Relaxed surfaces of CaBa2Cu2Si2 (P-3m1)

Miller indices refer to the conventional cell with roughly a = 4.2 Å, c = 12.7 Å. A slab's termination, or an adsorbate's site, needn't be the most stable one. Unless it was free, the lattice is the bulk crystal's, which may come from another functional.

A (0001) slab (2 Ba, 1 Ca, 2 Cu and 2 Si atoms), relaxed in r2SCAN+rVV10:
7
Lattice="4.2065 0 0 -2.1032 3.6429 0 0 0 24.1656" pbc="T T F"
Ba 0 0 7.995
Si 0 2.429 10.08
Cu 2.103 1.214 10.201
Ca 0 0 12.083
Cu 0 2.429 13.964
Si 2.103 1.214 14.086
Ba 0 0 16.171
